Relaxed surfaces of B5TiNbHfSn (P-6m2)

Miller indices refer to the conventional cell with roughly a = 3.1 Å, c = 24.3 Å. A slab's termination, or an adsorbate's site, needn't be the most stable one. Unless it was free, the lattice is the bulk crystal's, which may come from another functional.

A (0001) slab (10 B, 2 Hf, 2 Nb, 2 Sn and 2 Ti atoms), relaxed in r2SCAN:
18
Lattice="3.1172 0 0 -1.5586 2.6996 0 0 0 36.2078" pbc="T T F"
Sn 0 1.8 7.335
Hf 0 0 9.953
B 1.559 0.9 11.606
B 0 1.8 11.612
Nb 0 0 13.284
B 1.559 0.9 14.947
B 0 1.8 14.947
Ti 0 0 16.508
B 1.559 0.9 18.104
B 0 1.8 18.104
Ti 0 0 19.699
B 1.559 0.9 21.261
B 0 1.8 21.261
Nb 0 0 22.924
B 1.559 0.9 24.602
B 0 1.8 24.596
Hf 0 0 26.255
Sn 0 1.8 28.873

A (10-14) slab (50 B, 10 Hf, 10 Nb, 10 Sn and 10 Ti atoms), relaxed in r2SCAN with the first 32 atoms held:
90
Lattice="3.1172 0 0 0 26.459 0 0 0 27.1537" pbc="T T F"
Sn 0 8.212 11.828
B 1.559 19.542 11.965
Nb 0 17.657 12.108
B 0 26.398 12.072
B 1.559 15.756 12.243
Ti 1.559 24.613 12.26
B 0 22.786 12.429
Hf 0 5.248 12.474
B 1.559 3.358 12.615
Sn 0 10.902 13.031
B 0 15.386 13.064
Hf 1.559 13.498 13.205
B 1.559 22.419 13.251
B 0 2.993 13.437
Ti 0 20.592 13.42
Nb 1.559 1.089 13.572
B 1.559 18.805 13.606
B 0 25.666 13.716
Sn 1.559 7.11 14.292
B 0 18.441 14.429
B 1.559 25.296 14.537
Nb 1.559 16.556 14.572
B 0 14.655 14.708
Ti 0 23.511 14.725
Hf 1.559 4.147 14.939
B 1.559 21.685 14.894
B 0 2.256 15.079
Sn 1.559 9.801 15.495
B 1.559 14.285 15.528
Hf 0 12.396 15.67
B 0 21.317 15.715
B 1.559 1.891 15.902
Hf 0 7.179 7.366
Sn 0 13.44 7.602
B 1.559 5.455 7.71
B 0 24.755 7.859
Hf 1.559 16.029 8.196
B 0 17.699 8.3
B 1.559 24.529 8.299
B 0 5.058 8.376
Ti 0 22.648 8.635
Sn 1.559 9.331 8.731
Nb 1.559 3.251 8.776
B 1.559 21.019 8.819
B 0 1.448 8.898
B 0 20.58 9.438
B 1.559 1.001 9.526
Nb 1.559 18.742 9.639
B 0 16.884 9.831
Ti 0 25.724 9.854
Hf 1.559 6.365 9.966
B 1.559 23.834 9.983
B 0 4.453 10.144
Sn 1.559 12.033 10.16
B 1.559 16.485 10.615
Hf 0 14.612 10.677
B 0 23.49 10.81
B 1.559 4.098 10.962
Ti 1.559 21.676 11.042
B 0 19.891 11.149
Nb 0 2.205 11.157
B 1.559 0.321 11.27
Ti 1.559 19.503 15.876
Nb 0 26.44 16.005
B 0 17.727 16.058
B 1.559 24.583 16.168
B 1.559 17.36 16.875
Nb 0 15.492 16.983
B 0 24.213 16.971
Sn 0 5.942 17.066
Ti 1.559 22.427 17.114
B 1.559 13.597 17.155
B 0 20.62 17.336
Hf 0 2.931 17.475
B 1.559 1.147 17.769
B 0 13.251 17.957
Sn 0 8.771 18.068
B 1.559 20.269 18.147
Ti 0 18.411 18.24
B 0 0.656 18.292
Nb 1.559 25.328 18.372
Hf 1.559 11.44 18.467
B 1.559 16.73 18.654
B 0 23.557 18.735
B 0 16.257 19.238
B 1.559 23.097 19.336
Nb 1.559 14.424 19.378
Ti 0 21.464 19.439
Sn 1.559 4.649 19.611
B 0 12.754 19.612

A (10-14) slab (50 B, 10 Hf, 10 Nb, 10 Sn and 10 Ti atoms), relaxed in r2SCAN with the first 32 atoms held:
90
Lattice="3.1172 0 0 0 26.459 0 0 0 27.1537" pbc="T T F"
B 1.559 15.756 11.253
B 0 22.786 11.439
Hf 0 5.248 11.484
B 1.559 3.358 11.624
Sn 0 10.902 12.04
B 0 15.386 12.073
Hf 1.559 13.498 12.215
B 1.559 22.419 12.26
B 0 2.993 12.447
Ti 0 20.592 12.429
Nb 1.559 1.089 12.582
B 1.559 18.805 12.616
B 0 25.666 12.726
Sn 1.559 7.11 13.302
B 0 18.441 13.439
B 1.559 25.296 13.546
Nb 1.559 16.556 13.582
B 0 14.655 13.717
Ti 0 23.511 13.734
Hf 1.559 4.147 13.948
B 1.559 21.685 13.903
B 0 2.256 14.089
Sn 1.559 9.801 14.504
B 1.559 14.285 14.538
Hf 0 12.396 14.679
B 0 21.317 14.725
B 1.559 1.891 14.911
Ti 1.559 19.491 14.894
Nb 0 26.446 15.046
B 0 17.703 15.08
B 1.559 24.564 15.19
Sn 0 6.008 15.766
B 0 4.881 7.529
Ti 0 22.626 7.717
Nb 1.559 3.2 7.771
B 1.559 20.99 7.82
B 0 1.375 7.916
Sn 1.559 9.411 7.963
B 0 20.531 8.424
B 1.559 0.905 8.499
Hf 1.559 6.17 8.677
Nb 1.559 18.752 8.779
B 0 16.96 8.857
Ti 0 25.683 8.917
B 1.559 23.827 9.006
B 0 4.371 9.187
Sn 1.559 12.15 9.224
B 1.559 16.455 9.359
Hf 0 14.681 9.727
B 0 23.478 9.818
B 1.559 4.052 9.995
Ti 1.559 21.67 10.041
Nb 0 2.152 10.17
B 0 19.879 10.181
B 1.559 0.281 10.281
Sn 0 8.25 10.447
B 1.559 19.514 10.983
Nb 0 17.65 11.144
B 0 26.376 11.094
Ti 1.559 24.598 11.275
B 1.559 17.317 15.884
Nb 0 15.427 16.001
B 0 24.219 16.008
Ti 1.559 22.43 16.115
B 1.559 13.542 16.193
B 0 20.613 16.346
B 1.559 1.17 16.534
Hf 0 3.057 16.463
B 0 13.159 17.012
Hf 1.559 11.263 17.172
B 1.559 20.269 17.173
B 0 0.785 17.329
Sn 0 8.581 17.282
Ti 0 18.368 17.302
Nb 1.559 25.384 17.525
B 1.559 16.625 17.635
B 0 23.537 17.723
B 0 16.179 18.26
B 1.559 23.093 18.341
Nb 1.559 14.362 18.384
Ti 0 21.463 18.517
Sn 1.559 4.625 18.769
B 0 12.555 18.81
Hf 1.559 1.646 18.939
B 1.559 19.576 18.857
B 0 26.439 18.87
B 0 19.347 19.294
B 1.559 12.099 19.447
Hf 0 10.361 19.775
Sn 1.559 7.64 19.923

A (10-13) slab (50 B, 10 Hf, 10 Nb, 10 Sn and 10 Ti atoms), relaxed in r2SCAN with the first 33 atoms held:
90
Lattice="3.1172 0 0 1.5586 25.4767 0 0 0 27.6482" pbc="T T F"
B 3.117 23.474 11.616
Nb 3.117 18.338 11.793
B 1.559 4.729 11.975
B 1.559 16.459 12.112
Nb 3.117 2.848 12.293
Sn 3.117 8.91 12.428
B 1.559 23.188 12.47
B 1.559 0.988 12.619
Ti 3.117 21.386 12.815
B 3.117 16.17 12.964
B 1.559 19.625 13.173
Hf 1.559 14.305 13.287
Hf 3.117 6.023 13.358
Sn 3.117 11.704 13.365
B 3.117 0.699 13.471
B 1.559 4.154 13.681
Ti 3.117 24.418 13.831
B 3.117 19.342 14.027
B 1.559 22.616 14.176
Nb 1.559 17.48 14.352
B 3.117 3.871 14.535
B 3.117 15.601 14.671
Nb 1.559 1.989 14.853
Sn 1.559 8.051 14.987
B 3.117 22.33 15.029
B 3.117 0.13 15.179
Ti 1.559 20.528 15.374
B 1.559 15.312 15.523
B 3.117 18.767 15.733
Hf 3.117 13.447 15.847
Hf 1.559 5.165 15.918
Sn 1.559 10.846 15.924
B 3.117 25.318 16.031
Sn 3.117 13.708 7.707
B 1.559 2.515 7.825
Ti 3.117 22.989 7.924
B 3.117 18.019 7.996
Hf 3.117 7.52 8.112
Hf 1.559 16.345 8.057
B 1.559 21.401 8.183
B 3.117 2.337 8.315
B 1.559 5.84 8.582
Ti 1.559 0.57 8.843
B 3.117 21.015 8.859
B 1.559 24.269 9.12
Nb 1.559 19.189 9.223
B 3.117 5.528 9.34
Sn 1.559 9.769 9.251
B 3.117 17.356 9.599
Nb 1.559 3.694 9.742
B 3.117 24.009 9.95
B 3.117 1.819 10.081
Ti 1.559 22.239 10.345
Sn 1.559 12.57 10.407
B 1.559 17.032 10.418
B 3.117 20.463 10.621
Hf 3.117 15.177 10.66
Hf 1.559 6.905 10.776
B 1.559 1.539 10.921
B 3.117 5.016 11.114
Ti 1.559 25.25 11.309
B 1.559 20.19 11.466
B 3.117 3.292 16.278
Ti 1.559 23.576 16.353
B 1.559 18.473 16.571
B 3.117 21.775 16.714
Nb 3.117 16.626 16.848
B 1.559 3.012 17.121
B 1.559 14.76 17.21
Nb 3.117 1.113 17.373
B 1.559 21.497 17.552
B 3.117 24.758 17.71
Sn 3.117 7.137 17.868
Ti 3.117 19.651 17.876
B 3.117 14.491 18.041
B 1.559 17.936 18.344
B 1.559 24.484 18.543
Hf 3.117 4.183 18.592
Sn 3.117 10.039 18.59
Hf 1.559 12.721 18.708
Ti 3.117 22.762 18.817
B 1.559 2.386 18.982
B 3.117 17.577 19.046
B 1.559 20.95 19.289
Nb 1.559 15.778 19.352
B 3.117 1.983 19.598
B 3.117 14.131 19.728
Nb 1.559 0.279 19.804
B 3.117 20.767 19.773
Sn 1.559 6.095 20.54

A (10-12) slab (40 B, 8 Hf, 8 Nb, 8 Sn and 8 Ti atoms), relaxed in r2SCAN with the first 28 atoms held:
72
Lattice="3.1172 0 0 0 24.7512 0 0 0 26.5479" pbc="T T F"
Sn 1.559 11.851 11.144
B 0 1.116 11.511
Nb 0 17.698 11.529
Hf 1.559 6.199 11.725
B 1.559 22.592 11.701
B 1.559 15.862 12.041
B 0 4.374 12.239
Ti 0 20.835 12.23
B 1.559 0.916 12.388
B 1.559 19.121 12.769
B 0 15.663 12.918
Ti 0 23.956 12.928
B 1.559 4.181 13.118
Sn 0 8.386 13.136
Hf 1.559 13.841 13.433
B 1.559 22.199 13.457
Nb 0 2.342 13.629
B 0 18.928 13.648
Sn 0 11.262 13.779
B 1.559 0.527 14.145
Nb 1.559 17.109 14.164
B 0 22.003 14.335
Hf 0 5.611 14.36
B 0 15.273 14.675
B 1.559 3.785 14.874
Ti 1.559 20.247 14.865
B 0 0.327 15.023
B 0 18.532 15.404
B 1.559 20.166 7.826
B 0 19.974 8.315
B 1.559 23.257 8.536
Hf 0 6.613 9.042
Nb 1.559 18.221 9.004
B 0 23.155 9.073
B 1.559 1.645 9.191
B 0 16.506 9.466
B 1.559 4.966 9.635
B 0 1.537 9.723
Ti 1.559 21.366 9.667
Sn 1.559 8.956 10.081
B 1.559 16.141 10.091
B 0 19.662 10.138
B 0 4.723 10.422
Ti 1.559 24.526 10.364
Hf 0 14.468 10.778
B 0 22.774 10.842
Nb 1.559 2.961 11.018
B 1.559 19.477 11.01
Ti 1.559 23.365 15.524
B 1.559 15.053 15.551
B 0 3.599 15.768
Sn 1.559 7.759 15.997
Hf 0 13.219 16.088
B 0 21.617 16.067
Nb 1.559 1.739 16.235
B 1.559 18.313 16.281
Sn 1.559 10.627 16.681
Nb 0 16.45 16.719
B 0 24.69 16.741
B 1.559 21.426 16.934
Hf 1.559 4.933 17.157
Ti 0 19.722 17.301
B 1.559 14.791 17.479
B 1.559 24.478 17.605
B 0 3.161 17.702
Ti 0 22.825 18
B 0 14.444 18.17
B 1.559 2.818 18.355
Nb 0 1.126 18.735
Sn 0 7.119 18.79
Hf 1.559 12.768 18.805
Sn 0 10.156 19.49

A (10-11) slab (40 B, 8 Hf, 8 Nb, 8 Sn and 8 Ti atoms), relaxed in r2SCAN with the first 31 atoms held:
72
Lattice="3.1172 0 0 1.5586 24.3055 0 0 0 27.6978" pbc="T T F"
Sn 1.559 9.839 11.711
B 3.117 2.332 11.778
Nb 3.117 18.622 11.787
Sn 1.559 12.768 12.038
B 3.117 5.657 12.149
Ti 3.117 21.817 12.144
Ti 1.559 0.689 12.499
B 1.559 16.853 12.495
Nb 1.559 3.884 12.857
B 1.559 20.171 12.866
Hf 1.559 7.213 13.228
B 1.559 23.306 13.216
B 3.117 16.75 13.389
B 3.117 2.135 13.567
B 3.117 20.075 13.76
B 3.117 5.454 13.937
Hf 1.559 14.994 14.098
B 3.117 23.206 14.11
Sn 3.117 9.539 14.394
B 1.559 2.032 14.46
Nb 1.559 18.322 14.47
Sn 3.117 12.468 14.721
B 1.559 5.357 14.832
Ti 1.559 21.517 14.827
Ti 3.117 0.389 15.182
B 3.117 16.553 15.178
Nb 3.117 3.584 15.539
B 3.117 19.871 15.549
Hf 3.117 6.913 15.911
B 3.117 23.006 15.899
B 1.559 16.45 16.072
B 1.559 20.678 7.84
B 1.559 23.842 8.211
B 3.117 20.541 8.346
B 3.117 2.757 8.538
B 3.117 23.794 8.756
B 1.559 2.744 9.079
Nb 1.559 18.87 9.22
Ti 1.559 22.074 9.539
Ti 3.117 1.01 9.877
B 3.117 17.214 9.866
B 3.117 20.428 10.19
Nb 3.117 4.18 10.268
B 1.559 16.918 10.528
Hf 3.117 7.516 10.569
B 3.117 23.603 10.56
B 1.559 2.465 10.911
B 1.559 20.337 11.077
B 1.559 5.761 11.265
Hf 3.117 15.325 11.39
B 1.559 23.502 11.441
B 1.559 1.842 16.253
B 1.559 19.749 16.443
B 1.559 5.154 16.68
Hf 3.117 14.68 16.801
B 1.559 22.902 16.769
B 3.117 1.732 17.142
Nb 3.117 17.953 17.085
Sn 1.559 9.205 17.325
Ti 3.117 21.249 17.322
B 3.117 5.06 17.55
Ti 1.559 0.084 17.674
Sn 1.559 12.157 17.661
B 1.559 16.383 18.017
Nb 1.559 3.328 18.145
B 3.117 16.111 18.741
Hf 1.559 6.569 18.808
B 3.117 4.707 19.44
Hf 1.559 14.511 19.546
B 1.559 4.612 19.968
Sn 3.117 8.919 20.162
Sn 3.117 11.996 20.508

A (10-10) slab (40 B, 8 Hf, 8 Nb, 8 Sn and 8 Ti atoms), relaxed in r2SCAN with the first 30 atoms held:
72
Lattice="3.1172 0 0 0 24.1551 0 0 0 25.7984" pbc="T T F"
B 0 0 11.099
B 0 3.154 11.099
B 0 6.494 11.099
Sn 0 10.604 11.099
Sn 0 13.551 11.099
B 0 17.661 11.099
B 0 21.001 11.099
B 1.559 0 11.999
B 1.559 3.151 11.999
B 1.559 6.497 11.999
B 1.559 17.658 11.999
B 1.559 21.004 11.999
Ti 0 1.599 12.899
Nb 0 4.814 12.899
Hf 0 8.163 12.899
Hf 0 15.992 12.899
Nb 0 19.342 12.899
Ti 0 22.556 12.899
B 1.559 0 13.799
B 1.559 3.154 13.799
B 1.559 6.494 13.799
Sn 1.559 10.604 13.799
Sn 1.559 13.551 13.799
B 1.559 17.661 13.799
B 1.559 21.001 13.799
B 0 0 14.699
B 0 3.151 14.699
B 0 6.497 14.699
B 0 17.658 14.699
B 0 21.004 14.699
Hf 0 16.171 7.494
Nb 0 4.737 7.727
Ti 0 22.581 7.757
Sn 1.559 13.649 7.941
Sn 1.559 10.657 8.182
B 1.559 6.345 8.416
B 1.559 17.682 8.419
B 1.559 3.175 8.485
B 1.559 21.075 8.497
B 1.559 24.018 8.522
B 0 6.555 9.129
B 0 17.75 9.228
B 0 0.021 9.318
B 0 3.06 9.252
B 0 20.944 9.278
Hf 1.559 8.115 10.095
Ti 1.559 1.586 10.237
Hf 1.559 15.966 10.177
Nb 1.559 19.34 10.2
Nb 1.559 4.814 10.262
Ti 1.559 22.559 10.318
Ti 1.559 1.595 15.48
Nb 1.559 19.34 15.535
Nb 1.559 4.814 15.594
Hf 1.559 8.206 15.615
Ti 1.559 22.569 15.561
Hf 1.559 16.018 15.726
B 0 3.21 16.524
B 0 21.091 16.543
B 0 24.134 16.48
B 0 6.394 16.565
Sn 0 13.548 16.718
B 0 17.617 16.656
Sn 0 10.556 17.057
B 1.559 0.135 17.276
B 1.559 3.072 17.305
B 1.559 20.97 17.311
B 1.559 6.485 17.365
B 1.559 17.811 17.379
Ti 0 1.571 18.041
Nb 0 19.416 18.072
Hf 0 7.934 18.323

A (10-10) slab (40 B, 8 Hf, 8 Nb, 8 Sn and 8 Ti atoms), relaxed in r2SCAN with the first 36 atoms held:
72
Lattice="3.1172 0 0 0 24.1551 0 0 0 26.6983" pbc="T T F"
B 1.559 0 11.099
B 1.559 3.151 11.099
B 1.559 6.497 11.099
B 1.559 17.658 11.099
B 1.559 21.004 11.099
Ti 0 1.599 11.999
Nb 0 4.814 11.999
Hf 0 8.163 11.999
Hf 0 15.992 11.999
Nb 0 19.342 11.999
Ti 0 22.556 11.999
B 1.559 0 12.899
B 1.559 3.154 12.899
B 1.559 6.494 12.899
Sn 1.559 10.604 12.899
Sn 1.559 13.551 12.899
B 1.559 17.661 12.899
B 1.559 21.001 12.899
B 0 0 13.799
B 0 3.151 13.799
B 0 6.497 13.799
B 0 17.658 13.799
B 0 21.004 13.799
Ti 1.559 1.599 14.699
Nb 1.559 4.814 14.699
Hf 1.559 8.163 14.699
Hf 1.559 15.992 14.699
Nb 1.559 19.342 14.699
Ti 1.559 22.556 14.699
B 0 0 15.599
B 0 3.154 15.599
B 0 6.494 15.599
Sn 0 10.604 15.599
Sn 0 13.551 15.599
B 0 17.661 15.599
B 0 21.001 15.599
B 1.559 3.207 7.828
B 1.559 20.948 7.828
B 1.559 0 7.853
B 0 0 8.402
B 0 3.253 8.371
B 0 20.902 8.371
Hf 1.559 8.076 9.264
Hf 1.559 16.079 9.264
Ti 1.559 1.627 9.357
Nb 1.559 4.812 9.391
Nb 1.559 19.344 9.391
Ti 1.559 22.528 9.357
Sn 0 10.543 9.696
Sn 0 13.612 9.696
B 0 0 10.22
B 0 3.184 10.224
B 0 6.477 10.223
B 0 17.678 10.223
B 0 20.971 10.224
B 1.559 0 16.48
B 1.559 3.152 16.495
B 1.559 6.508 16.501
B 1.559 17.647 16.501
B 1.559 21.003 16.495
Ti 0 1.574 17.214
Ti 0 22.581 17.214
Nb 0 4.863 17.302
Nb 0 19.292 17.302
Hf 0 8.189 17.535
Hf 0 15.966 17.535
B 1.559 6.404 18.403
B 1.559 17.751 18.403
Sn 1.559 10.609 18.535
Sn 1.559 13.546 18.535
B 0 6.38 18.935
B 0 17.775 18.935
